Relaxed structures: I4/mmm PbF4(001) on Pm-3m CsPbBr3(100)

2 cells of PbF4(001) on 1 of CsPbBr3(100), with [1-10] along [010]; the film is strained by −2.9% and −2.9% in the plane and +0.4% along its normal. The learned potential PET-MAD placed the film on the substrate, for up to three pairs of terminations. DFT then relaxed up to 6 Å on each side of the interface, with the rest of the substrate held and the rest of the film rigid, and the same atoms of each slab alone.

The interface (12 Br, 4 Cs, 40 F and 14 Pb atoms), relaxed in r2SCAN+rVV10:
70
Lattice="5.8804 0 0 0 5.8804 0 0 0 56" pbc="T T F"
Pb 2.93 2.936 7.14
Br 5.873 2.933 7.507
Br 2.932 5.874 7.507
Br 2.932 2.935 9.97
Cs 5.879 5.877 9.988
Br 2.94 0 12.966
Br 0 2.94 12.966
Pb 2.94 2.94 12.966
Cs 0 0 15.906
Br 2.94 2.94 15.906
Br 2.94 0 18.846
Br 0 2.94 18.846
Pb 2.94 2.94 18.846
Cs 0 0 21.787
Br 2.94 2.94 21.787
Br 5.858 2.884 24.563
Br 2.906 5.814 24.561
Pb 2.916 2.853 24.875
Br 2.895 2.807 27.59
Cs 0.142 5.66 28.151
F 5.738 2.744 29.396
F 3.155 5.727 29.408
F 1.26 1.052 30.91
F 1.679 4.066 30.906
F 4.024 1.747 31.213
F 4.88 4.702 31.166
Pb 0.013 2.728 31.415
Pb 3 5.672 31.429
F 5.735 0.89 33.069
F 3.143 3.857 33.056
F 2.728 0.6 33.245
F 0.251 3.521 33.241
Pb 0.031 0.79 35.125
F 1.506 2.254 35.122
F 4.433 2.253 35.126
Pb 2.971 3.731 35.125
F 1.493 5.193 35.126
F 4.446 5.195 35.122
F 2.969 0.789 36.995
F 0.029 3.729 36.995
F 0.03 0.787 37.115
F 2.97 3.727 37.115
Pb 2.971 0.79 38.986
F 1.493 2.253 38.987
F 4.446 2.254 38.983
Pb 0.031 3.731 38.986
F 1.506 5.195 38.983
F 4.433 5.193 38.987
F 0.029 0.789 40.856
F 2.969 3.729 40.856
F 2.97 0.787 40.976
F 0.03 3.727 40.976
Pb 0.031 0.79 42.847
F 1.506 2.254 42.844
F 4.433 2.253 42.847
Pb 2.971 3.731 42.847
F 1.493 5.193 42.847
F 4.446 5.195 42.844
F 0.032 0.789 44.83
F 2.972 0.787 44.84
F 0.032 3.727 44.84
F 2.972 3.729 44.83
Pb 2.974 0.786 46.817
Pb 0.033 3.726 46.817
F 1.497 2.25 46.883
F 4.452 2.246 46.886
F 1.512 5.186 46.886
F 4.438 5.19 46.883
F 2.967 0.787 48.78
F 0.027 3.727 48.78

The strained slab of I4/mmm PbF4(001) alone (40 F and 10 Pb atoms), relaxed in r2SCAN+rVV10:
50
Lattice="5.8804 0 0 0 5.8804 0 0 0 33.6" pbc="T T F"
F 2.976 0.775 6.97
F 0.026 3.697 6.969
Pb 2.974 0.765 8.926
F 1.137 1.87 8.867
F 4.078 2.602 8.877
Pb 0.034 3.706 8.926
F 1.871 4.809 8.855
F 4.811 5.543 8.865
F 2.964 0.763 10.899
F 0.036 3.718 10.9
F 0.02 0.784 11.074
F 2.966 3.716 11.074
Pb 0.021 0.781 13.048
F 1.497 2.245 13.046
F 4.424 2.244 13.049
Pb 2.961 3.721 13.048
F 1.484 5.184 13.049
F 4.437 5.185 13.046
F 2.959 0.78 14.918
F 0.019 3.72 14.918
F 0.02 0.777 15.039
F 2.961 3.718 15.039
Pb 2.961 0.781 16.909
F 1.484 2.244 16.91
F 4.437 2.245 16.907
Pb 0.021 3.721 16.909
F 1.497 5.185 16.907
F 4.424 5.184 16.91
F 0.019 0.78 18.779
F 2.959 3.72 18.779
F 2.961 0.777 18.9
F 0.02 3.718 18.9
Pb 0.021 0.781 20.77
F 1.497 2.245 20.768
F 4.424 2.244 20.771
Pb 2.961 3.721 20.77
F 1.484 5.184 20.771
F 4.437 5.185 20.768
F 0.023 0.779 22.753
F 2.963 0.777 22.764
F 0.022 3.718 22.764
F 2.963 3.719 22.753
Pb 2.964 0.776 24.74
Pb 0.024 3.716 24.74
F 1.488 2.24 24.807
F 4.443 2.237 24.809
F 1.503 5.177 24.809
F 4.428 5.181 24.807
F 2.958 0.777 26.703
F 0.017 3.718 26.703

The interface (12 Br, 4 Cs, 40 F and 14 Pb atoms), relaxed in r2SCAN+rVV10:
70
Lattice="5.8804 0 0 0 5.8804 0 0 0 56" pbc="T T F"
Br 2.912 2.928 6.962
Cs 5.874 5.877 7.613
Pb 2.93 2.939 9.858
Br 5.871 2.929 10.056
Br 2.921 5.877 10.052
Cs 0 0 12.932
Br 2.94 2.94 12.932
Br 2.94 0 15.872
Br 0 2.94 15.872
Pb 2.94 2.94 15.872
Cs 0 0 18.812
Br 2.94 2.94 18.812
Br 2.94 0 21.752
Br 0 2.94 21.752
Pb 2.94 2.94 21.752
Br 2.973 2.951 24.578
Cs 0.095 5.878 24.739
Br 0.099 2.941 27.015
Br 3.043 5.872 26.952
Pb 3.125 2.865 27.763
F 4.205 1.686 29.645
F 1.999 4.205 29.605
F 0.364 2.731 31.14
F 5.862 5.711 31.054
F 2.715 0.402 31.412
F 3.539 3.405 31.594
Pb 1.648 4.367 31.61
Pb 4.56 1.432 31.659
F 1.793 2.437 33.31
F 4.458 5.436 33.297
F 4.843 2.169 33.508
F 1.397 5.111 33.455
F 0.2 0.885 35.347
Pb 1.664 2.361 35.349
F 3.14 3.825 35.347
Pb 4.604 5.301 35.349
F 3.127 0.883 35.35
F 0.186 3.824 35.35
F 4.602 2.36 37.22
F 1.662 5.3 37.22
F 1.663 2.357 37.34
F 4.604 5.298 37.34
F 0.186 0.883 39.211
F 3.14 0.885 39.208
Pb 4.604 2.361 39.21
F 0.2 3.825 39.208
F 3.127 3.824 39.211
Pb 1.664 5.301 39.21
F 1.662 2.36 41.081
F 4.602 5.3 41.081
F 4.604 2.357 41.201
F 1.663 5.298 41.201
F 0.2 0.885 43.069
F 3.127 0.883 43.072
Pb 1.664 2.361 43.071
F 0.186 3.824 43.072
F 3.14 3.825 43.069
Pb 4.604 5.301 43.071
F 1.665 2.359 45.055
F 4.606 2.357 45.065
F 1.665 5.298 45.065
F 4.606 5.299 45.055
Pb 4.607 2.356 47.041
Pb 1.667 5.296 47.041
F 0.191 0.88 47.108
F 3.146 0.876 47.11
F 0.205 3.817 47.11
F 3.131 3.82 47.108
F 4.601 2.357 49.004
F 1.66 5.298 49.004
